Relaxed structures: Fm-3m SrSe(100) on R-3m KLaO2(0001)

6 cells of SrSe(100) on 10 of KLaO2(0001), with [03-1] along [5-1-40]; the film is strained by +2.6% and −1.3% in the plane and +0.1% along its normal. The learned potential PET-MAD placed the film on the substrate, for up to three pairs of terminations. DFT then relaxed up to 6 Å on each side of the interface, with the rest of the substrate held and the rest of the film rigid, and the same atoms of each slab alone.

The interface (30 K, 30 La, 60 O, 36 Se and 36 Sr atoms), relaxed in r2SCAN+rVV10:
192
Lattice="-1.8517 -9.6214 0 11.1099 -6.4143 0 0 0 50.4" pbc="T T F"
K 1.686 -9.719 6.811
K 9.092 -9.719 6.811
K -0.166 -6.512 6.811
K 7.241 -6.512 6.811
K 5.389 -3.305 6.811
O 3.591 -10.754 8.374
O 1.739 -7.547 8.374
O 9.145 -7.547 8.374
O -0.113 -4.34 8.374
O 7.294 -4.34 8.374
O 9.316 -13.863 8.569
O 0.058 -10.656 8.569
O 7.464 -10.656 8.569
O 5.612 -7.449 8.569
O 3.761 -4.242 8.569
La 7.411 -14.961 9.512
La 5.559 -11.754 9.512
La 3.707 -8.546 9.512
La 1.856 -5.339 9.512
La 0.004 -2.132 9.512
La 9.242 -11.765 9.753
La -0.016 -8.558 9.753
La 7.39 -8.558 9.753
La 5.539 -5.351 9.753
La 3.687 -2.144 9.753
O 7.345 -12.865 10.809
O 5.494 -9.658 10.809
O 3.642 -6.451 10.809
O 11.049 -6.451 10.809
O 1.79 -3.244 10.809
O 3.746 -12.802 10.888
O 1.894 -9.595 10.888
O 9.301 -9.595 10.888
O 0.042 -6.388 10.888
O 7.449 -6.388 10.888
K 9.258 -13.898 12.714
K 3.703 -10.691 12.714
K 7.407 -10.691 12.714
K 1.852 -7.483 12.714
K 5.555 -7.483 12.714
K 9.258 -7.483 12.714
K 0 -4.276 12.714
K 3.703 -4.276 12.714
K 7.407 -4.276 12.714
K 1.852 -1.069 12.714
O 5.555 -11.76 14.598
O 9.258 -11.76 14.598
O 0 -8.552 14.598
O 3.703 -8.552 14.598
O 7.407 -8.552 14.598
O 1.852 -5.345 14.598
O 5.555 -5.345 14.598
O 9.258 -5.345 14.598
O 0 -2.138 14.598
O 3.703 -2.138 14.598
La 7.407 -12.829 15.797
La 1.852 -9.621 15.797
La 5.555 -9.621 15.797
La 9.258 -9.621 15.797
La 0 -6.414 15.797
La 3.703 -6.414 15.797
La 7.407 -6.414 15.797
La 1.852 -3.207 15.797
La 5.555 -3.207 15.797
La 0 0 15.797
O 9.258 -13.898 16.996
O 3.703 -10.691 16.996
O 7.407 -10.691 16.996
O 1.852 -7.483 16.996
O 5.555 -7.483 16.996
O 9.258 -7.483 16.996
O 0 -4.276 16.996
O 3.703 -4.276 16.996
O 7.407 -4.276 16.996
O 1.852 -1.069 16.996
K 5.555 -11.76 18.88
K 9.258 -11.76 18.88
K 0 -8.552 18.88
K 3.703 -8.552 18.88
K 7.407 -8.552 18.88
K 1.852 -5.345 18.88
K 5.555 -5.345 18.88
K 9.258 -5.345 18.88
K 0 -2.138 18.88
K 3.703 -2.138 18.88
O 1.802 -9.654 20.733
O 9.192 -9.656 20.727
O -0.065 -6.456 20.747
O 7.354 -6.432 20.698
O 5.511 -3.225 20.705
O 7.488 -12.781 20.843
O -1.778 -9.557 20.832
O 5.624 -9.598 20.81
O 3.756 -6.387 20.782
O 1.908 -3.157 20.799
La 5.569 -13.884 21.822
La 3.718 -10.688 21.832
La 1.858 -7.48 21.837
La 9.265 -7.467 21.821
La 0.001 -4.266 21.836
La 9.243 -13.902 22.141
La 7.396 -10.692 22.122
La 5.541 -7.489 22.054
La 3.684 -4.284 22.056
La 1.833 -1.076 22.105
O 3.651 -8.586 23.039
O 1.795 -5.376 23.016
O 9.165 -5.39 23.045
O -0.077 -2.169 23.016
O 5.474 -11.808 23.071
O 1.975 -11.709 23.248
O 7.521 -8.455 23.23
O 5.658 -5.273 23.205
O 9.395 -11.657 23.291
O 0.144 -8.486 23.3
K 3.818 -12.776 24.735
K 2.085 -9.568 24.737
K 7.46 -6.29 24.721
K 9.409 -9.441 24.755
K 0.236 -6.309 24.757
Se 3.003 -10.634 27.897
Sr 4.567 -7.932 27.902
Se 1.732 -6.38 27.936
Se 6.119 -5.233 27.891
Sr 3.249 -3.68 27.934
Se 8.571 -13.815 28.01
Sr 5.859 -12.181 27.978
Se 7.373 -9.499 27.954
Sr 0.152 -9.04 28.029
Se 0.492 -2.094 27.977
Sr 10.08 -11.165 28.131
Sr 8.914 -6.847 28.115
Sr 3.006 -10.616 31.031
Se 4.546 -7.936 31.034
Sr 6.075 -5.253 31.036
Se 3.307 -3.669 31.046
Sr 8.554 -13.816 31.099
Se 5.78 -12.207 31.066
Se 10.1 -11.149 31.13
Sr 7.307 -9.53 31.071
Se 0.225 -9.019 31.087
Se 8.862 -6.864 31.122
Sr 1.781 -6.353 31.056
Sr 0.543 -2.07 31.085
Se 8.556 -13.819 34.192
Sr 5.779 -12.215 34.192
Sr 10.099 -11.146 34.192
Se 3.001 -10.611 34.192
Se 7.322 -9.543 34.192
Sr 0.224 -9.008 34.192
Sr 4.544 -7.939 34.192
Sr 8.865 -6.87 34.192
Se 1.767 -6.335 34.192
Se 6.087 -5.266 34.192
Sr 3.31 -3.663 34.192
Se 0.532 -2.059 34.192
Sr 8.556 -13.819 37.32
Se 5.779 -12.215 37.32
Se 10.099 -11.146 37.32
Sr 3.001 -10.611 37.32
Sr 7.322 -9.543 37.32
Se 0.224 -9.008 37.32
Se 4.544 -7.939 37.32
Se 8.865 -6.87 37.32
Sr 1.767 -6.335 37.32
Sr 6.087 -5.266 37.32
Se 3.31 -3.663 37.32
Sr 0.532 -2.059 37.32
Se 8.557 -13.816 40.425
Se 3.002 -10.608 40.425
Se 7.322 -9.539 40.425
Se 1.767 -6.332 40.425
Se 6.088 -5.263 40.425
Se 0.533 -2.056 40.425
Sr 5.785 -12.214 40.45
Sr 10.105 -11.145 40.45
Sr 0.23 -9.007 40.45
Sr 4.55 -7.938 40.45
Sr 8.871 -6.869 40.45
Sr 3.316 -3.661 40.45
Sr 8.558 -13.818 43.48
Sr 3.003 -10.611 43.48
Sr 7.324 -9.542 43.48
Sr 1.769 -6.335 43.48
Sr 6.089 -5.266 43.48
Sr 0.534 -2.058 43.48
Se 5.78 -12.214 43.563
Se 10.1 -11.145 43.563
Se 0.225 -9.007 43.563
Se 4.545 -7.938 43.563
Se 8.866 -6.868 43.563
Se 3.311 -3.661 43.563

The strained slab of Fm-3m SrSe(100) alone (36 Se and 36 Sr atoms), relaxed in r2SCAN+rVV10:
72
Lattice="-1.8517 -9.6214 0 11.1099 -6.4143 0 0 0 28.8" pbc="T T F"
Se 8.554 -13.813 6.593
Se 2.999 -10.606 6.593
Se 7.32 -9.537 6.593
Se 1.765 -6.33 6.593
Se 6.085 -5.261 6.593
Se 0.53 -2.054 6.593
Sr 5.778 -12.211 6.677
Sr 10.098 -11.142 6.677
Sr 0.223 -9.003 6.677
Sr 4.543 -7.934 6.677
Sr 8.864 -6.865 6.677
Sr 3.309 -3.658 6.677
Sr 8.555 -13.814 9.706
Se 5.776 -12.209 9.731
Se 10.096 -11.14 9.731
Sr 3 -10.607 9.706
Sr 7.32 -9.538 9.706
Se 0.221 -9.002 9.731
Se 4.541 -7.933 9.731
Se 8.862 -6.864 9.731
Sr 1.765 -6.331 9.706
Sr 6.086 -5.262 9.706
Se 3.307 -3.657 9.731
Sr 0.531 -2.055 9.706
Se 8.553 -13.814 12.836
Sr 5.776 -12.21 12.836
Sr 10.096 -11.141 12.836
Se 2.998 -10.607 12.836
Se 7.319 -9.538 12.836
Sr 0.221 -9.003 12.836
Sr 4.541 -7.934 12.836
Sr 8.862 -6.865 12.836
Se 1.764 -6.331 12.836
Se 6.084 -5.262 12.836
Sr 3.307 -3.658 12.836
Se 0.529 -2.054 12.836
Sr 8.553 -13.814 15.963
Se 5.776 -12.21 15.963
Se 10.096 -11.141 15.963
Sr 2.998 -10.607 15.963
Sr 7.319 -9.538 15.963
Se 0.221 -9.003 15.963
Se 4.541 -7.934 15.963
Se 8.862 -6.865 15.963
Sr 1.764 -6.331 15.963
Sr 6.084 -5.262 15.963
Se 3.307 -3.658 15.963
Sr 0.529 -2.054 15.963
Se 8.554 -13.811 19.069
Sr 5.782 -12.209 19.093
Sr 10.103 -11.14 19.093
Se 2.999 -10.604 19.069
Se 7.32 -9.535 19.069
Sr 0.227 -9.002 19.093
Sr 4.548 -7.933 19.093
Sr 8.868 -6.864 19.093
Se 1.765 -6.327 19.069
Se 6.085 -5.259 19.069
Sr 3.313 -3.657 19.093
Se 0.53 -2.051 19.069
Sr 8.555 -13.813 22.123
Sr 3 -10.606 22.123
Sr 7.321 -9.537 22.123
Sr 1.766 -6.33 22.123
Sr 6.086 -5.261 22.123
Sr 0.531 -2.054 22.123
Se 5.777 -12.209 22.207
Se 10.097 -11.14 22.207
Se 0.222 -9.002 22.207
Se 4.542 -7.933 22.207
Se 8.863 -6.864 22.207
Se 3.308 -3.657 22.207
